Relaxed surfaces of CsN3 (I4/mcm)

Miller indices refer to the conventional cell with roughly a = 6.5 Å, c = 8.1 Å. A slab's termination, or an adsorbate's site, needn't be the most stable one. Unless it was free, the lattice is the bulk crystal's, which may come from another functional.

A (112) slab (8 Cs and 24 N atoms), relaxed in r2SCAN:
32
Lattice="6.1616 0 0 0 9.2959 0 0 0 27.0804" pbc="T T F"
N 4.177 6.972 8.706
Cs 2.185 4.649 8.993
Cs 2.185 9.295 8.993
N 5.228 1.145 9.067
N 5.229 2.324 9.069
N 5.228 3.503 9.067
N 5.237 6.972 9.203
N 0.143 6.972 9.713
N 1.768 2.324 11.193
N 2.64 2.324 11.987
Cs 5.693 4.666 12.02
N 2.61 5.794 12.005
N 2.61 6.972 12.003
N 2.61 8.15 12.005
Cs 5.693 9.278 12.02
N 3.509 2.324 12.781
N 5.205 6.972 14.3
Cs 3.021 0.018 15.06
N 6.104 1.146 15.076
N 6.104 2.324 15.077
N 6.104 3.502 15.076
Cs 3.021 4.63 15.06
N 6.074 6.972 15.094
N 0.784 6.972 15.888
N 2.409 2.324 17.368
N 3.476 2.324 17.878
N 3.486 5.793 18.014
N 3.485 6.972 18.011
N 3.486 8.151 18.014
Cs 0.367 0.001 18.088
Cs 0.367 4.647 18.088
N 4.537 2.324 18.374

A (102) slab (12 Cs and 36 N atoms), relaxed in r2SCAN:
48
Lattice="6.5732 0 0 0 15.4361 0 0 0 25.8653" pbc="T T F"
N 6.022 6.09 8.398
N 0.551 13.808 8.398
Cs 6.502 1.372 8.685
Cs 0.071 9.09 8.685
N 0.094 5.219 8.851
N 6.479 12.937 8.851
N 0.744 4.345 9.308
N 5.829 12.063 9.308
N 4.129 2.777 10.211
N 2.444 10.495 10.211
Cs 3.42 5.84 10.288
Cs 3.154 13.558 10.288
N 3.235 2.049 10.434
N 3.339 9.768 10.434
N 2.339 1.315 10.662
N 4.234 9.033 10.662
N 0.913 7.707 11.465
N 5.66 15.425 11.465
N 0.1 7.019 11.967
N 6.474 14.737 11.967
Cs 0.048 3.179 12.224
Cs 6.525 10.897 12.224
N 5.859 6.334 12.474
N 0.714 14.052 12.474
N 2.572 4.944 13.391
N 4.001 12.662 13.391
Cs 3.238 0.381 13.641
Cs 3.335 8.099 13.641
N 3.386 4.26 13.898
N 3.187 11.978 13.898
N 4.2 3.572 14.4
N 2.373 11.29 14.4
N 0.947 2.245 15.204
N 5.626 9.963 15.204
N 0.052 1.511 15.431
N 6.521 9.229 15.431
Cs 0.133 5.439 15.577
Cs 6.44 13.157 15.577
N 5.731 0.784 15.654
N 0.843 8.502 15.654
N 4.031 6.933 16.557
N 2.542 14.651 16.557
N 3.381 6.06 17.014
N 3.192 13.778 17.014
Cs 3.358 2.189 17.18
Cs 3.215 9.907 17.18
N 2.735 5.189 17.468
N 3.838 12.907 17.468

A (100) slab (8 Cs and 24 N atoms), relaxed in r2SCAN:
32
Lattice="6.5732 0 0 0 8.0899 0 0 0 27.9056" pbc="T T F"
N 2.299 0 8.4
N 4.274 4.045 8.4
N 3.241 0 9.093
Cs 0 2.022 9.104
N 3.332 4.045 9.093
Cs 0 6.067 9.104
N 4.196 0 9.796
N 2.377 4.045 9.796
N 0.791 0 11.526
N 5.782 4.045 11.526
Cs 3.287 2.022 12.264
Cs 3.287 6.067 12.264
N 6.536 0 12.365
N 0.037 4.045 12.365
N 5.708 0 13.202
N 0.865 4.045 13.202
N 2.422 0 14.704
N 4.151 4.045 14.704
N 3.25 0 15.541
N 3.324 4.045 15.541
Cs 0 2.022 15.642
Cs 0 6.067 15.642
N 4.077 0 16.379
N 2.496 4.045 16.379
N 0.91 0 18.109
N 5.663 4.045 18.109
N 6.528 0 18.812
Cs 3.287 2.022 18.802
N 0.045 4.045 18.812
Cs 3.287 6.067 18.802
N 5.586 0 19.506
N 0.987 4.045 19.506

A (101) slab (12 Cs and 36 N atoms), relaxed in r2SCAN:
48
Lattice="6.5732 0 0 0 10.4236 0 0 0 31.6844" pbc="T T F"
Cs 0.235 1.691 8.201
N 4.345 3.381 8.679
N 0.679 9.278 8.93
N 3.419 3.089 9.336
N 6.548 8.606 9.594
N 2.48 2.791 9.992
N 5.841 7.939 10.256
Cs 3.261 9.754 10.746
Cs 6.531 4.868 10.754
N 5.757 1.546 11.192
N 2.397 6.849 11.647
N 6.563 1.042 11.89
N 3.271 6.272 12.178
N 0.795 0.542 12.588
N 4.148 5.692 12.717
Cs 3.28 2.629 13.21
Cs 6.5 7.849 13.385
N 0.791 4.663 13.894
N 4.059 9.971 13.898
N 3.231 9.426 14.535
N 6.534 4.182 14.578
N 2.404 8.882 15.173
N 5.704 3.702 15.261
Cs 6.521 0.605 15.822
Cs 3.235 5.735 15.862
N 2.417 2.638 16.423
N 5.691 7.881 16.512
N 3.248 2.157 17.107
N 6.517 7.337 17.149
N 4.078 1.676 17.79
N 0.772 6.792 17.787
Cs 3.213 8.914 18.299
Cs 6.566 3.71 18.474
N 0.861 0.647 18.967
N 4.082 5.797 19.096
N 6.557 0.068 19.506
N 3.277 5.297 19.794
N 5.684 9.915 20.038
N 2.471 4.794 20.493
Cs 3.245 1.471 20.93
Cs 6.547 7.009 20.938
N 2.554 8.824 21.429
N 5.766 3.548 21.693
N 3.262 8.157 22.091
N 0.132 3.251 22.349
N 3.965 7.485 22.755
N 1.059 2.959 23.005
Cs 3.522 4.648 23.483
